Relaxed structures from a DFT study of one Hf atom on free-standing pristine monolayer 1T-SnS2

They can include metastable forms and reference structures, such as a clean host or a free molecule. Learned potentials proposed many of the starting structures, and made any amorphous part.

A slab (1 Hf, 32 S and 16 Sn atoms), relaxed in r2SCAN+rVV10:
49
Lattice="14.6204 0 0 -7.3102 12.6617 0 0 0 17" pbc="T T F"
S 8.222 8.818 6.667
S -4.44 12.21 6.667
S 6.263 12.211 6.668
S 8.222 2.639 6.76
S 4.573 2.669 6.795
S 11.872 2.669 6.796
S 6.372 5.784 6.795
S 10.073 5.784 6.796
S -0.887 12.125 6.796
S 2.71 12.125 6.796
S 0.911 2.612 6.878
S -0.911 5.807 6.853
S 2.734 5.807 6.852
S -2.767 8.983 6.879
S 0.912 8.964 6.853
S 4.59 8.983 6.878
Sn -6.398 11.08 7.565
Sn 2.802 1.636 8.288
Sn 6.418 1.597 8.251
Sn 10.027 1.597 8.251
Sn 13.642 1.635 8.289
Sn 4.567 4.749 8.287
Sn 8.222 4.722 8.251
Sn 11.877 4.749 8.288
Sn 0.912 4.763 8.342
Sn 6.381 7.834 8.288
Sn 10.063 7.834 8.289
Sn -0.904 7.908 8.343
Sn 2.728 7.908 8.342
Sn -2.667 11.109 8.289
Sn 0.912 11.08 8.288
Sn 4.491 11.108 8.29
S 8.222 0.531 9.734
S 6.397 3.693 9.733
S 10.047 3.693 9.733
S 4.581 0.537 9.756
S 11.863 0.537 9.757
S -0.958 3.709 9.784
S 2.781 3.71 9.784
S -2.752 6.816 9.785
S 4.575 6.816 9.784
S 8.221 6.843 9.756
S 0.912 6.859 9.824
S -0.882 10.054 9.784
S 2.705 10.053 9.785
S 0.912 0.767 10.033
S -4.365 9.906 10.033
S 6.188 9.905 10.032
Hf 8.222 11.08 10.333

A slab (1 Hf, 32 S and 16 Sn atoms), relaxed in r2SCAN+rVV10:
49
Lattice="14.6204 0 0 -7.3102 12.6617 0 0 0 17" pbc="T T F"
S 4.611 2.664 6.264
S 8.177 2.665 6.263
S 6.394 5.754 6.264
S 0.905 2.642 6.39
S 11.884 2.641 6.389
S -0.915 5.789 6.392
S 2.726 5.812 6.364
S 10.063 5.812 6.363
S -2.756 8.978 6.392
S 0.925 8.977 6.392
S 4.561 8.974 6.39
S 8.228 8.974 6.389
S -4.571 12.128 6.389
S -0.916 12.12 6.363
S 2.74 12.128 6.389
S 6.394 12.135 6.504
Sn 2.862 1.655 7.716
Sn 9.926 1.655 7.713
Sn 6.394 7.772 7.716
Sn 6.394 1.577 7.788
Sn 4.56 4.753 7.789
Sn 8.228 4.753 7.788
Sn -0.916 1.667 7.855
Sn -2.745 4.77 7.862
Sn 0.914 4.77 7.863
Sn -4.554 7.902 7.863
Sn -0.916 7.915 7.865
Sn 2.722 7.902 7.864
Sn -6.326 11.038 7.852
Sn 4.495 11.038 7.854
Sn -2.724 11.071 7.863
Sn 0.893 11.071 7.863
S 6.395 3.694 9.234
S 4.586 0.557 9.286
S 8.204 0.558 9.285
S 2.773 3.695 9.286
S 10.015 3.695 9.284
S -2.768 6.845 9.343
S 0.936 6.846 9.343
S 4.583 6.829 9.286
S 8.207 6.828 9.286
S -0.916 10.053 9.343
S -0.916 3.751 9.366
S -4.522 9.997 9.365
S 2.69 9.997 9.366
S 0.894 0.518 9.655
S 11.897 0.518 9.658
S 6.395 10.046 9.655
Hf 6.396 12.135 10.737

A slab (1 Hf, 32 S and 16 Sn atoms), relaxed in r2SCAN+rVV10:
49
Lattice="14.6204 0 0 -7.3102 12.6617 0 0 0 17" pbc="T T F"
S 8.229 2.686 6.265
S 11.796 2.686 6.266
S 10.012 5.776 6.267
S 0.879 2.665 6.39
S 4.524 2.664 6.389
S -0.939 5.834 6.365
S 2.703 5.812 6.396
S 6.344 5.835 6.368
S -2.775 8.992 6.389
S 0.864 8.998 6.395
S 4.544 8.998 6.399
S 8.18 8.996 6.397
S 2.703 12.14 6.365
S 6.359 12.149 6.396
S -0.952 12.15 6.387
S -4.612 12.155 6.506
Sn 6.48 1.676 7.715
Sn 13.543 1.677 7.72
Sn 10.013 7.793 7.721
Sn 10.012 1.598 7.79
Sn 2.702 1.69 7.85
Sn 8.178 4.774 7.792
Sn 11.846 4.774 7.79
Sn -2.707 11.059 7.848
Sn 0.872 4.792 7.866
Sn 4.532 4.792 7.867
Sn -0.935 7.924 7.865
Sn 2.703 7.936 7.872
Sn 6.341 7.924 7.872
Sn 0.894 11.092 7.864
Sn 4.51 11.093 7.869
Sn 8.112 11.06 7.861
S 10.012 3.715 9.236
S 8.201 0.579 9.286
S 11.819 0.581 9.29
S -0.988 3.719 9.289
S 6.391 3.714 9.288
S 8.202 6.849 9.292
S -2.796 6.851 9.289
S 0.85 6.867 9.347
S 4.553 6.866 9.35
S 2.701 10.075 9.348
S 2.702 3.769 9.367
S -0.905 10.019 9.365
S 6.31 10.019 9.373
S 0.891 0.541 9.657
S 4.512 0.541 9.652
S -4.608 10.067 9.657
Hf -4.607 12.159 10.735

A slab (1 Hf, 32 S and 16 Sn atoms), relaxed in r2SCAN+rVV10:
49
Lattice="14.6204 0 0 -7.3102 12.6617 0 0 0 17" pbc="T T F"
S 4.568 8.91 6.211
S 2.689 12.164 6.212
S 6.446 12.166 6.212
S 4.567 2.637 6.262
S 11.878 2.633 6.324
S 0.941 2.682 6.27
S 8.192 2.681 6.269
S -0.914 5.804 6.335
S 2.715 5.758 6.268
S 6.418 5.757 6.266
S 10.048 5.805 6.334
S -2.743 8.97 6.334
S 0.917 8.972 6.324
S 8.217 8.972 6.323
S -4.521 12.14 6.267
S -0.967 12.141 6.268
Hf 4.567 11.08 7.355
Sn -0.845 1.624 7.72
Sn 2.759 1.596 7.744
Sn 6.374 1.597 7.746
Sn 9.979 1.624 7.717
Sn 4.566 4.725 7.739
Sn 2.741 7.834 7.717
Sn 6.394 7.832 7.716
Sn -6.33 11.121 7.715
Sn 0.841 11.121 7.716
Sn 8.223 4.75 7.779
Sn -2.744 4.753 7.805
Sn 0.911 4.75 7.782
Sn -4.568 7.914 7.807
Sn -0.919 7.913 7.807
Sn -2.744 11.08 7.777
S 11.877 0.423 9.136
S 2.83 10.077 9.136
S 6.304 10.076 9.134
S 0.928 0.536 9.219
S 4.566 0.532 9.225
S 8.208 0.536 9.219
S 2.744 3.692 9.225
S 6.39 3.694 9.224
S 10.026 3.684 9.249
S 4.568 6.84 9.217
S 8.201 6.844 9.249
S -4.568 10.052 9.248
S -0.92 10.051 9.249
S -0.892 3.685 9.251
S 0.934 6.845 9.251
S -2.744 6.859 9.281
Sn 4.568 11.079 10.789

A slab (1 Hf, 32 S and 16 Sn atoms), relaxed in r2SCAN+rVV10:
49
Lattice="14.6204 0 0 -7.3102 12.6617 0 0 0 17" pbc="T T F"
Hf 4.567 11.08 6.667
S 4.567 8.732 6.968
S 2.533 12.254 6.967
S 6.601 12.255 6.967
S 4.567 2.639 7.176
S 0.904 2.683 7.216
S 8.23 2.683 7.216
S 11.877 2.655 7.244
S 2.697 5.789 7.216
S 6.436 5.79 7.216
S 0.898 8.962 7.244
S 8.236 8.961 7.243
S -4.537 12.107 7.216
S -0.95 12.107 7.216
S -0.918 5.806 7.267
S 10.052 5.806 7.267
S -2.743 8.967 7.267
Sn 2.751 1.591 8.658
Sn 6.383 1.591 8.658
Sn -0.902 1.664 8.711
Sn 10.036 1.664 8.712
Sn 0.911 4.749 8.712
Sn 4.567 4.736 8.658
Sn 8.222 4.749 8.712
Sn -2.743 4.776 8.748
Sn -4.548 7.902 8.749
Sn -0.939 7.901 8.749
Sn 2.677 7.863 8.711
Sn 6.457 7.863 8.712
Sn -6.323 11.052 8.71
Sn -2.743 11.08 8.712
Sn 0.835 11.052 8.711
Sn 4.567 11.08 9.434
S 0.889 0.515 10.122
S 4.567 0.534 10.147
S 8.245 0.515 10.122
S 2.744 3.691 10.148
S 6.39 3.692 10.148
S 4.567 6.886 10.122
S -0.893 3.714 10.204
S 10.027 3.714 10.205
S 0.906 6.83 10.205
S 8.228 6.83 10.204
S -2.744 6.859 10.24
S -4.543 10.035 10.204
S -0.945 10.035 10.205
S 11.877 0.679 10.333
S 2.609 9.95 10.333
S 6.525 9.95 10.333

A slab (1 Hf, 32 S and 16 Sn atoms, net moment 2 μB), relaxed in r2SCAN+rVV10:
49
Lattice="14.6204 0 0 -7.3102 12.6617 0 0 0 17" pbc="T T F"
S 0.797 3.137 6.364
S 6.468 11.868 6.397
S -4.706 11.91 6.474
S 8.266 8.576 6.647
S -2.703 8.893 6.848
S 4.818 2.74 6.893
S 6.434 5.744 6.921
S 2.82 5.877 6.926
S 4.575 8.924 6.922
S -0.844 12.177 6.942
Hf 0.816 0.869 6.988
S 10.167 5.65 6.974
S -0.98 5.811 7.038
S 0.925 9.001 6.953
S 8.362 2.614 7.09
S 2.623 12.303 7.094
S 12.113 2.417 7.501
Sn 8.159 10.649 7.886
Sn 0.976 4.814 8.301
Sn -4.519 7.838 8.296
Sn 6.383 7.82 8.339
Sn -2.736 11.079 8.259
Sn 3.052 1.794 8.399
Sn 4.641 4.811 8.417
Sn -0.894 7.95 8.418
Sn 2.77 7.958 8.413
Sn 4.613 11.088 8.421
Sn 6.464 1.593 8.456
Sn 8.254 4.731 8.489
Sn 0.922 11.068 8.477
Sn -2.742 4.798 8.618
Sn 9.967 1.549 8.759
S 0.553 0.492 9.458
Sn 13.195 1.79 9.612
S -4.68 10.08 9.587
S 6.66 9.893 9.721
S 4.575 0.52 9.846
S 2.749 3.799 9.849
S 0.943 6.874 9.85
S 8.271 6.876 9.818
S -0.979 10.045 9.849
S 6.378 3.69 9.938
S 4.612 6.867 9.893
S -2.776 6.968 9.927
S 2.704 9.976 9.928
S 8.077 0.492 10.05
S 10.043 3.757 10.077
S -0.828 4.019 10.234
S 11.457 0.595 10.636

A slab (1 Hf, 32 S and 16 Sn atoms, net moment 2 μB), relaxed in r2SCAN+rVV10:
49
Lattice="14.6204 0 0 -7.3102 12.6617 0 0 0 17" pbc="T T F"
S 1.031 3.138 6.363
S -4.645 11.868 6.392
S 6.531 11.907 6.467
S 8.179 8.574 6.646
S 4.525 8.893 6.848
S 11.622 2.742 6.892
S 10.01 5.744 6.924
S -0.998 5.876 6.927
S -2.751 8.92 6.921
S 2.665 12.176 6.944
Hf 1.006 0.867 6.98
S 6.276 5.649 6.977
S 2.805 5.81 7.04
S 0.898 9.002 6.955
S 8.081 2.615 7.095
S -0.794 12.305 7.095
S 4.335 2.422 7.501
Sn 8.286 10.649 7.88
Sn 0.847 4.815 8.301
Sn 6.342 7.839 8.296
Sn 10.061 7.82 8.34
Sn 4.559 11.079 8.259
Sn 13.391 1.795 8.39
Sn 11.803 4.812 8.418
Sn -0.947 7.958 8.414
Sn 2.717 7.95 8.419
Sn -2.788 11.088 8.417
Sn 9.979 1.593 8.459
Sn 8.19 4.731 8.493
Sn 0.901 11.068 8.48
Sn 4.565 4.799 8.621
Sn 6.477 1.549 8.764
S 1.268 0.493 9.45
Sn 3.247 1.789 9.607
S 6.506 10.082 9.585
S -4.839 9.895 9.718
S 11.872 0.522 9.844
S -0.924 3.796 9.846
S 8.173 6.877 9.82
S 10.068 3.69 9.941
S -2.788 6.866 9.894
S 0.88 6.873 9.851
S 4.6 6.968 9.928
S -0.879 9.975 9.929
S 2.802 10.046 9.851
S 8.368 0.491 10.054
S 6.399 3.759 10.081
S 2.651 4.018 10.233
S 4.982 0.596 10.637

A slab (1 Hf, 32 S and 16 Sn atoms), relaxed in r2SCAN+rVV10:
49
Lattice="14.6204 0 0 -7.3102 12.6617 0 0 0 17" pbc="T T F"
S 4.567 8.818 6.668
S 2.608 12.21 6.667
S 6.525 12.21 6.666
S 4.567 2.639 6.76
S 0.918 2.669 6.794
S 8.216 2.669 6.795
S 2.717 5.785 6.795
S 6.417 5.785 6.796
S -4.542 12.125 6.795
S -0.945 12.125 6.796
S 11.877 2.612 6.876
S -0.921 5.807 6.85
S 10.054 5.807 6.851
S -2.744 8.965 6.852
S 0.935 8.983 6.878
S 8.198 8.983 6.878
Sn 4.567 11.08 7.566
Sn -0.853 1.636 8.287
Sn 2.762 1.597 8.251
Sn 6.372 1.597 8.251
Sn 9.987 1.635 8.288
Sn 0.912 4.749 8.286
Sn 4.567 4.723 8.251
Sn 8.222 4.749 8.287
Sn -2.744 4.763 8.34
Sn 2.726 7.834 8.289
Sn 6.408 7.834 8.29
Sn -4.559 7.908 8.341
Sn -0.928 7.908 8.341
Sn -6.322 11.109 8.289
Sn -2.743 11.08 8.288
Sn 0.836 11.108 8.289
S 4.567 0.531 9.733
S 2.741 3.693 9.733
S 6.392 3.693 9.734
S 0.926 0.537 9.756
S 8.209 0.536 9.756
S -0.874 3.709 9.782
S 10.008 3.709 9.783
S 0.919 6.815 9.783
S 4.567 6.843 9.757
S 8.215 6.815 9.784
S -2.743 6.859 9.823
S -4.537 10.053 9.784
S -0.95 10.053 9.783
S 11.878 0.767 10.032
S 2.532 9.905 10.033
S 6.6 9.906 10.034
Hf 4.566 11.081 10.334

A slab (1 Hf, 32 S and 16 Sn atoms), relaxed in r2SCAN+rVV10:
49
Lattice="14.6204 0 0 -7.3102 12.6617 0 0 0 17" pbc="T T F"
Sn 4.567 11.08 6.212
S 4.567 2.637 7.72
S 0.89 2.656 7.753
S 8.243 2.655 7.752
S 11.878 2.656 7.782
S -0.919 5.806 7.778
S 2.713 5.815 7.752
S 6.42 5.814 7.75
S 10.052 5.807 7.777
S -2.743 8.966 7.777
S 0.897 8.96 7.782
S 8.236 8.96 7.782
S -4.568 12.11 7.751
S -0.919 12.11 7.752
S 4.567 9.074 7.864
S 2.83 12.083 7.864
S 6.305 12.085 7.862
Sn 2.741 1.586 9.195
Sn 6.392 1.587 9.197
Sn 0.913 4.75 9.226
Sn 4.566 4.745 9.191
Sn 8.221 4.749 9.224
Sn -2.744 11.082 9.222
Sn -0.916 1.666 9.285
Sn 10.051 1.664 9.282
Sn -2.744 4.774 9.257
Sn -4.55 7.904 9.259
Sn -0.937 7.903 9.259
Sn 2.669 7.876 9.283
Sn 6.465 7.873 9.283
Sn -6.33 11.038 9.281
Sn 0.842 11.039 9.282
Hf 4.568 11.079 9.643
S 0.907 0.525 10.677
S 4.566 0.528 10.668
S 8.228 0.525 10.676
S -0.895 3.741 10.735
S 2.74 3.695 10.668
S 6.394 3.696 10.668
S 10.029 3.739 10.733
S 0.884 6.819 10.734
S 8.251 6.818 10.734
S -2.744 6.859 10.739
S 4.567 6.864 10.675
S -4.521 10.022 10.733
S -0.967 10.021 10.733
S 11.877 0.586 10.788
S 2.689 9.996 10.787
S 6.445 9.995 10.787

A slab (1 Hf, 32 S and 16 Sn atoms, net moment 2 μB), relaxed in r2SCAN+rVV10:
49
Lattice="14.6204 0 0 -7.3102 12.6617 0 0 0 17" pbc="T T F"
S 6.742 11.934 6.699
S 11.509 2.792 7.052
S 2.422 12.376 7.053
S 1.13 2.752 7.244
S 4.578 8.725 7.246
S 8.25 8.864 7.235
S -4.466 12.163 7.235
S 4.589 2.658 7.309
S 8.087 2.717 7.325
S -0.894 5.791 7.277
S 2.762 5.792 7.299
S 6.389 5.775 7.309
S 10.038 5.813 7.301
S -2.713 8.953 7.274
S 0.935 8.958 7.279
S -0.928 12.14 7.303
Hf 12.077 0.412 7.394
Sn -6.356 11.055 8.561
Sn 2.817 1.586 8.749
Sn -2.75 4.77 8.722
Sn 6.431 7.846 8.749
Sn -4.55 7.909 8.743
Sn -0.907 7.909 8.73
Sn -2.728 11.065 8.744
Sn 0.891 11.075 8.725
Sn 6.324 1.593 8.812
Sn -0.583 1.747 8.826
Sn 9.766 1.748 8.844
Sn 4.573 4.745 8.829
Sn 0.97 4.787 8.757
Sn 8.178 4.805 8.812
Sn 2.735 7.845 8.759
Sn 4.592 10.71 8.828
S 11.637 0.668 9.978
S 1.019 0.451 10.188
S -0.904 3.76 10.219
S -2.719 6.853 10.211
S 0.906 6.861 10.233
S -4.592 10.037 10.155
S -0.898 10.006 10.213
S 2.688 9.981 10.221
S 6.516 9.97 10.19
S 4.542 0.514 10.259
S 8.128 0.516 10.26
S 2.749 3.676 10.262
S 6.376 3.705 10.301
S 10.014 3.782 10.259
S 4.588 6.859 10.263
S 8.223 6.888 10.259

A slab (1 Hf, 32 S and 16 Sn atoms, net moment 2 μB), relaxed in r2SCAN+rVV10:
49
Lattice="14.6204 0 0 -7.3102 12.6617 0 0 0 17" pbc="T T F"
S 11.881 3.038 6.697
S 2.793 11.736 7.049
S 6.347 11.736 7.046
S 1.126 2.771 7.244
S 8.017 2.769 7.246
S -0.835 5.879 7.237
S 9.977 5.878 7.235
S 4.572 2.664 7.302
S 2.772 5.812 7.311
S 6.37 5.81 7.31
S 4.57 8.81 7.322
S -2.738 9.001 7.273
S 0.913 8.953 7.303
S 8.228 8.952 7.298
S -4.566 12.159 7.276
S -0.912 12.159 7.279
Hf 11.881 0.758 7.394
Sn -2.74 4.794 8.562
Sn -4.561 7.933 8.742
Sn -0.918 7.933 8.745
Sn -6.38 11.062 8.716
Sn -2.74 11.088 8.73
Sn 0.901 11.062 8.721
Sn 2.806 1.613 8.76
Sn 6.336 1.612 8.762
Sn -0.6 1.788 8.819
Sn 9.742 1.788 8.823
Sn 0.957 4.813 8.751
Sn 4.571 4.755 8.832
Sn 8.185 4.813 8.75
Sn 2.717 7.847 8.814
Sn 6.425 7.847 8.811
Sn 4.571 10.751 8.836
S 11.883 0.25 9.972
S 0.979 0.502 10.216
S 4.57 0.52 10.235
S 8.162 0.503 10.22
S -0.925 3.82 10.187
S 10.067 3.821 10.188
S -2.74 6.832 10.155
S -4.562 10.047 10.209
S -0.919 10.048 10.212
S 2.732 3.71 10.265
S 6.41 3.71 10.265
S 0.89 6.844 10.261
S 4.572 6.837 10.303
S 8.251 6.844 10.258
S 2.687 9.951 10.256
S 6.456 9.95 10.253

A slab (1 Hf, 32 S and 16 Sn atoms, net moment 2 μB), relaxed in r2SCAN+rVV10:
49
Lattice="14.6204 0 0 -7.3102 12.6617 0 0 0 17" pbc="T T F"
S 4.214 8.791 6.699
S 8.534 9.233 7.055
S 6.754 12.313 7.054
S 6.379 5.586 7.249
S 2.706 5.724 7.236
S 0.802 9.022 7.236
S 2.519 12.272 7.249
S 4.568 2.634 7.309
S 11.849 2.65 7.282
S 0.916 2.672 7.302
S 8.194 2.65 7.304
S -0.952 5.811 7.275
S 10.021 5.816 7.283
S -2.736 8.998 7.304
S -4.443 12.235 7.324
S -0.942 12.179 7.309
Hf 6.189 9.932 7.392
Sn 2.692 7.915 8.563
Sn -0.915 1.628 8.724
Sn 4.525 4.705 8.75
Sn 0.885 4.768 8.744
Sn 11.863 4.768 8.734
Sn -4.556 7.934 8.726
Sn -0.936 7.923 8.745
Sn 6.383 1.604 8.831
Sn 9.986 1.645 8.763
Sn 2.778 1.664 8.81
Sn 8.22 4.704 8.764
Sn 6.364 7.57 8.831
Sn -2.678 11.114 8.812
Sn 0.83 11.107 8.75
Sn -6.12 11.267 8.844
Sn 4.23 11.266 8.829
S 6.631 10.188 9.979
S 11.861 0.618 10.223
S -0.945 3.711 10.213
S 10.049 3.72 10.238
S 4.44 6.83 10.192
S 8.269 6.84 10.224
S -2.766 6.866 10.214
S 0.927 6.896 10.156
S 2.627 9.971 10.191
S 8.206 0.533 10.266
S 0.943 0.641 10.259
S 4.579 0.563 10.301
S 2.733 3.746 10.259
S 6.367 3.718 10.266
S -4.481 10.037 10.26
S -0.896 10.034 10.26

A slab (1 Hf, 32 S and 16 Sn atoms, net moment 2 μB), relaxed in r2SCAN+rVV10:
49
Lattice="14.6204 0 0 -7.3102 12.6617 0 0 0 17" pbc="T T F"
S 13.715 0.001 6.484
S 4.623 8.693 7.141
S 8.183 8.691 7.141
Hf 6.403 10.386 7.094
S 0.999 2.745 7.195
S 11.808 2.744 7.195
S 4.6 2.649 7.285
S 8.208 2.649 7.285
S 2.75 5.842 7.299
S 10.058 5.842 7.299
S -0.906 5.874 7.266
S -2.758 9 7.303
S 0.945 9 7.303
S -4.537 12.166 7.335
S -0.907 12.165 7.293
S 2.724 12.166 7.336
S 6.404 5.785 7.379
Sn -0.906 1.66 8.476
Sn 2.763 1.605 8.71
Sn 10.044 1.605 8.71
Sn -2.733 4.786 8.723
Sn 0.92 4.786 8.723
Sn -0.906 7.949 8.748
Sn -2.731 11.134 8.743
Sn 0.918 11.134 8.743
Sn 6.404 1.593 8.792
Sn 4.561 4.708 8.783
Sn 8.246 4.708 8.784
Sn -4.533 7.908 8.781
Sn 2.721 7.908 8.782
Sn 6.404 7.764 8.963
Sn -6.384 11.17 9.076
Sn 4.571 11.17 9.077
S -0.906 3.688 10.108
S 4.561 0.557 10.241
S 8.247 0.557 10.241
S 0.83 0.714 10.185
S 11.977 0.715 10.185
S 2.725 3.674 10.209
S 10.083 3.674 10.209
S -2.716 6.883 10.23
S 0.903 6.883 10.231
S -0.907 10.056 10.207
S 6.404 3.673 10.266
S 4.497 6.788 10.274
S 8.312 6.788 10.274
S -4.544 10.006 10.26
S 2.731 10.007 10.26
S 6.404 9.698 10.516

A slab (1 Hf, 32 S and 16 Sn atoms, net moment 2 μB), relaxed in r2SCAN+rVV10:
49
Lattice="14.6204 0 0 -7.3102 12.6617 0 0 0 17" pbc="T T F"
S 0.911 3.043 6.698
S -4.621 11.743 7.052
S 6.444 11.743 7.051
S 4.774 2.772 7.247
S 11.671 2.772 7.248
S -0.993 5.883 7.237
S 2.816 5.883 7.236
S 8.222 2.668 7.302
S 6.423 5.816 7.31
S 10.021 5.816 7.31
S 8.222 8.817 7.323
S -2.741 8.958 7.302
S 0.912 9.006 7.274
S 4.564 8.958 7.302
S -0.916 12.164 7.279
S 2.739 12.164 7.28
Hf 0.911 0.764 7.394
Sn 0.912 4.8 8.563
Sn -0.911 7.938 8.744
Sn 2.734 7.938 8.744
Sn -2.729 11.067 8.722
Sn 0.912 11.093 8.732
Sn 4.552 11.066 8.722
Sn 6.457 1.617 8.761
Sn 9.987 1.617 8.762
Sn 3.048 1.792 8.826
Sn 13.395 1.792 8.827
Sn 4.608 4.817 8.75
Sn 8.222 4.759 8.832
Sn 11.836 4.817 8.751
Sn 6.368 7.851 8.812
Sn 10.076 7.852 8.812
Sn 8.222 10.756 8.84
S 0.912 0.254 9.977
S 4.631 0.507 10.221
S 8.222 0.525 10.236
S 11.814 0.507 10.222
S -0.902 3.827 10.19
S 2.726 3.827 10.189
S 0.912 6.837 10.156
S -0.91 10.051 10.212
S 2.733 10.051 10.212
S 6.383 3.715 10.265
S 10.06 3.715 10.265
S -2.719 6.848 10.26
S 4.542 6.848 10.259
S 8.222 6.842 10.302
S -4.514 9.953 10.258
S 6.337 9.954 10.257

A slab (1 Hf, 32 S and 16 Sn atoms, net moment 2 μB), relaxed in r2SCAN+rVV10:
49
Lattice="14.6204 0 0 -7.3102 12.6617 0 0 0 17" pbc="T T F"
S -0.942 5.78 6.734
S 10.043 5.753 6.74
S -2.731 8.936 6.697
S 8.251 8.861 6.744
S 0.896 8.965 6.735
S -4.486 12.124 6.744
S -0.897 12.126 6.739
S 4.543 2.632 6.788
S 8.238 2.602 6.843
S 0.958 2.658 6.781
S 11.753 2.667 6.812
S 2.739 5.778 6.764
S 6.365 5.788 6.788
S 4.551 8.88 6.782
S 2.63 12.188 6.813
S 6.628 11.973 7.025
Sn -0.945 1.931 8.177
Sn 0.911 4.795 8.238
Sn 11.835 4.794 8.249
Sn 10.087 7.835 8.188
Sn -0.928 7.895 8.168
Sn 2.676 7.852 8.239
Sn -6.122 10.893 8.164
Sn 4.229 10.892 8.178
Sn -2.679 11.047 8.187
Sn 0.829 11.054 8.249
Sn 2.754 1.564 8.279
Sn 6.374 1.575 8.254
Sn 4.552 4.73 8.267
Sn 8.196 4.731 8.254
Sn 6.396 7.871 8.28
Sn 10.002 1.584 8.438
Hf 6.189 12.227 9.609
S 4.576 0.5 9.698
S 2.712 3.684 9.721
S 6.36 3.687 9.725
S 0.883 6.849 9.698
S 4.539 6.848 9.721
S 8.228 6.826 9.698
S -2.742 6.865 9.689
S -4.44 9.923 9.677
S -0.943 9.981 9.689
S 8.112 0.477 9.763
S 10.016 3.775 9.763
S -0.932 3.916 9.754
S 2.515 9.887 9.755
S 1.225 0.263 9.952
S 6.758 9.847 9.952
S 11.525 0.706 10.303

A slab (1 Hf, 32 S and 16 Sn atoms, net moment 2 μB), relaxed in r2SCAN+rVV10:
49
Lattice="14.6204 0 0 -7.3102 12.6617 0 0 0 17" pbc="T T F"
S 2.399 11.925 6.698
S 12.254 2.783 7.049
S 6.721 12.367 7.05
S 8.01 2.742 7.244
S 4.563 8.712 7.244
S 0.891 8.856 7.235
S -1.013 12.153 7.236
S 4.552 2.648 7.31
S 1.054 2.706 7.323
S -0.897 5.804 7.3
S 2.752 5.765 7.308
S 6.378 5.78 7.3
S 10.033 5.782 7.277
S -2.766 8.943 7.273
S 8.206 8.946 7.278
S -4.55 12.13 7.302
Hf 11.684 0.403 7.394
Sn 0.878 11.046 8.562
Sn -2.73 4.76 8.719
Sn 2.71 7.835 8.749
Sn -0.93 7.899 8.743
Sn 10.047 7.899 8.73
Sn -6.372 11.066 8.72
Sn -2.752 11.054 8.744
Sn 2.817 1.583 8.813
Sn 6.324 1.576 8.75
Sn -0.625 1.738 8.84
Sn 9.723 1.739 8.823
Sn 4.567 4.735 8.831
Sn 0.962 4.795 8.811
Sn 8.171 4.777 8.759
Sn 6.406 7.834 8.76
Sn 4.55 10.697 8.822
S 12.124 0.655 9.973
S 8.124 0.442 10.188
S 10.045 3.752 10.218
S -2.761 6.842 10.21
S 8.234 6.852 10.234
S -4.583 9.997 10.211
S -0.887 10.027 10.155
S 2.627 9.961 10.187
S 6.453 9.971 10.219
S 1.011 0.505 10.257
S 4.598 0.504 10.26
S 2.764 3.695 10.302
S 6.391 3.665 10.264
S -0.874 3.771 10.256
S 4.552 6.85 10.264
S 0.918 6.878 10.258

A slab (32 S and 16 Sn atoms), relaxed in r2SCAN+rVV10:
48
Lattice="14.6204 0 0 -7.3102 12.6617 0 0 0 17" pbc="T T F"
S 0.895 2.617 6.386
S 4.567 2.637 6.361
S 8.238 2.616 6.385
S 11.878 2.61 6.435
S -0.922 5.809 6.377
S 2.749 5.83 6.384
S 6.384 5.829 6.382
S 10.056 5.809 6.376
S -2.743 8.961 6.376
S 0.937 8.984 6.435
S 4.568 8.956 6.436
S 8.197 8.983 6.434
S -4.6 12.133 6.383
S -0.887 12.134 6.384
S 2.728 12.141 6.436
S 6.406 12.143 6.437
Sn 2.74 1.585 7.831
Sn 6.394 1.585 7.833
Sn 4.566 4.747 7.826
Sn 11.877 4.746 7.849
Sn 0.906 4.753 7.838
Sn 8.228 4.753 7.835
Sn -2.744 11.074 7.833
Sn 10.058 1.548 7.899
Sn 13.697 1.548 7.903
Sn -0.913 7.917 7.852
Sn 2.767 7.941 7.899
Sn 6.367 7.938 7.898
Sn 10.047 7.917 7.852
Sn 0.946 11.091 7.899
Sn 8.185 11.091 7.898
S 4.566 0.534 9.29
S -0.898 3.709 9.309
S 2.746 3.692 9.29
S 6.388 3.693 9.29
S 10.031 3.708 9.307
S 0.91 6.838 9.309
S 4.568 6.836 9.349
S 8.225 6.837 9.307
S -2.744 6.859 9.31
S -4.549 10.035 9.306
S -0.938 10.034 9.307
S 0.932 0.539 9.351
S 8.204 0.539 9.35
S 11.877 0.747 9.502
S 2.55 9.916 9.503
S 6.584 9.915 9.5
Sn 4.568 11.079 10.639
